Relaxed crystal structures

In5S7 (C2/m), relaxed in r2SCAN:
{"group": "C2/m", "cell": {"a": 12.729, "b": 3.791, "c": 11.474, "beta": 97.62}, "sites": [["In", "2a", 0, 0, 0], ["In", "4i", 0.3013, 0, 0.1511], ["In", "4i", 0.375, 0, 0.5621], ["S", "2c", 0, 0, 0.5], ["S", "4i", 0.0629, 0, 0.8041], ["S", "4i", 0.2409, 0, 0.3604], ["S", "4i", 0.3467, 0, 0.93]]}

LiIn2S4 (Fd-3m), relaxed in r2SCAN:
{"group": "Fd-3m", "origin": 2, "cell": {"a": 10.714}, "sites": [["Li", "8a", 0.125, 0.125, 0.125], ["In", "16d", 0.5, 0.5, 0.5], ["S", "32e", 0.2557, 0.2557, 0.2557]]}

NaCaIn2S4 (Imma), relaxed in r2SCAN:
{"group": "Imma", "cell": {"a": 8.017, "b": 7.875, "c": 11.244}, "sites": [["In", "4a", 0, 0, 0], ["In", "4d", 0.25, 0.25, 0.75], ["Na", "4b", 0, 0, 0.5], ["Ca", "4c", 0.25, 0.25, 0.25], ["S", "8h", 0, 1.0008, 0.2384], ["S", "8i", 0.2277, 0.25, 0.9997]]}

TlIn2S4 (Fd-3m), relaxed in r2SCAN:
{"group": "Fd-3m", "origin": 2, "cell": {"a": 11.228}, "sites": [["Tl", "8a", 0.125, 0.125, 0.125], ["In", "16d", 0.5, 0.5, 0.5], ["S", "32e", 0.2646, 0.2646, 0.2646]]}

In3SiS4 (I-43m), relaxed in r2SCAN:
{"group": "I-43m", "cell": {"a": 7.241}, "sites": [["Si", "2a", 0, 0, 0], ["In", "6b", 0, 0.5, 0.5], ["S", "8c", 0.1712, 0.1712, 0.1712]]}

In3PS4 (I-43m), relaxed in r2SCAN:
{"group": "I-43m", "cell": {"a": 7.525}, "sites": [["P", "2a", 0, 0, 0], ["In", "6b", 0, 0.5, 0.5], ["S", "8c", 0.1574, 0.1574, 0.1574]]}

LiMgIn2S4 (Imma), relaxed in r2SCAN:
{"group": "Imma", "cell": {"a": 7.583, "b": 7.633, "c": 10.773}, "sites": [["In", "4a", 0, 0, 0], ["In", "4d", 0.25, 0.25, 0.75], ["Li", "4b", 0, 0, 0.5], ["Mg", "4c", 0.25, 0.25, 0.25], ["S", "8h", 0, 0.0135, 0.2473], ["S", "8i", 0.2439, 0.25, 0.0061]]}

TlIn2S4 (I-4), relaxed in r2SCAN:
{"group": "I-4", "cell": {"a": 6.226, "c": 10.341}, "sites": [["Tl", "2a", 0, 0, 0], ["In", "2b", 0, 0, 0.5], ["In", "2c", 0, 0.5, 0.25], ["S", "8g", 0.2706, 0.273, 0.1402]]}

MgInS2 (Fd-3m), relaxed in r2SCAN:
{"group": "Fd-3m", "origin": 2, "cell": {"a": 10.884}, "sites": [["Mg", "16c", 0, 0, 0], ["In", "16d", 0.5, 0.5, 0.5], ["S", "32e", 0.2421, 0.2421, 0.2421]]}
